Relaxed crystal structures

Ag3AuIn (Pnma), relaxed in r2SCAN:
{"group": "Pnma", "cell": {"a": 5.14, "b": 4.772, "c": 14.909}, "sites": [["Ag", "4c", 0.162, 0.25, 0.0957], ["Ag", "4c", 0.1709, 0.25, 0.5045], ["Ag", "4c", 0.1829, 0.25, 0.7], ["Au", "4c", 0.1759, 0.25, 0.9], ["In", "4c", 0.1598, 0.25, 0.3089]]}

Cu3AuGa (Pnma), relaxed in r2SCAN:
{"group": "Pnma", "cell": {"a": 4.772, "b": 4.274, "c": 13.091}, "sites": [["Cu", "4c", 0.196, 0.25, 0.1071], ["Cu", "4c", 0.1504, 0.25, 0.5033], ["Cu", "4c", 0.1437, 0.25, 0.7009], ["Au", "4c", 0.1435, 0.25, 0.9049], ["Ga", "4c", 0.1682, 0.25, 0.3037]]}

Cu3AuIn (Pnma), relaxed in r2SCAN:
{"group": "Pnma", "cell": {"a": 5.317, "b": 4.323, "c": 12.879}, "sites": [["Cu", "4c", 0.0341, 0.25, 0.1195], ["Cu", "4c", 0.2085, 0.25, 0.5402], ["Cu", "4c", 0.325, 0.25, 0.7234], ["Au", "4c", 0.2119, 0.25, 0.9243], ["In", "4c", 0.0059, 0.25, 0.3357]]}

CuAg3In (Pnma), relaxed in r2SCAN:
{"group": "Pnma", "cell": {"a": 5.082, "b": 4.648, "c": 14.488}, "sites": [["Ag", "4c", 0.1391, 0.25, 0.0916], ["Ag", "4c", 0.1618, 0.25, 0.5078], ["Ag", "4c", 0.1915, 0.25, 0.703], ["Cu", "4c", 0.1738, 0.25, 0.9006], ["In", "4c", 0.1484, 0.25, 0.3133]]}

Ag3AuGa (Pnma), relaxed in r2SCAN:
{"group": "Pnma", "cell": {"a": 5.069, "b": 4.649, "c": 14.509}, "sites": [["Ag", "4c", 0.1771, 0.25, 0.104], ["Ag", "4c", 0.1748, 0.25, 0.4996], ["Ag", "4c", 0.1532, 0.25, 0.7022], ["Au", "4c", 0.1718, 0.25, 0.899], ["Ga", "4c", 0.1828, 0.25, 0.3046]]}

Ag4In (Pnma), relaxed in r2SCAN:
{"group": "Pnma", "cell": {"a": 5.168, "b": 4.792, "c": 14.729}, "sites": [["Ag", "4c", 0.1624, 0.25, 0.0976], ["Ag", "4c", 0.1676, 0.25, 0.5038], ["Ag", "4c", 0.1666, 0.25, 0.701], ["Ag", "4c", 0.1644, 0.25, 0.9021], ["In", "4c", 0.1595, 0.25, 0.3078]]}

Ag4In (Pnma), relaxed in r2SCAN:
{"group": "Pnma", "cell": {"a": 5.079, "b": 4.815, "c": 14.803}, "sites": [["Ag", "4c", 0.17, 0.25, 0.101], ["Ag", "4c", 0.167, 0.25, 0.5], ["Ag", "4c", 0.172, 0.25, 0.6998], ["Ag", "4c", 0.1658, 0.25, 0.2993], ["In", "4c", 0.1719, 0.25, 0.8981]]}
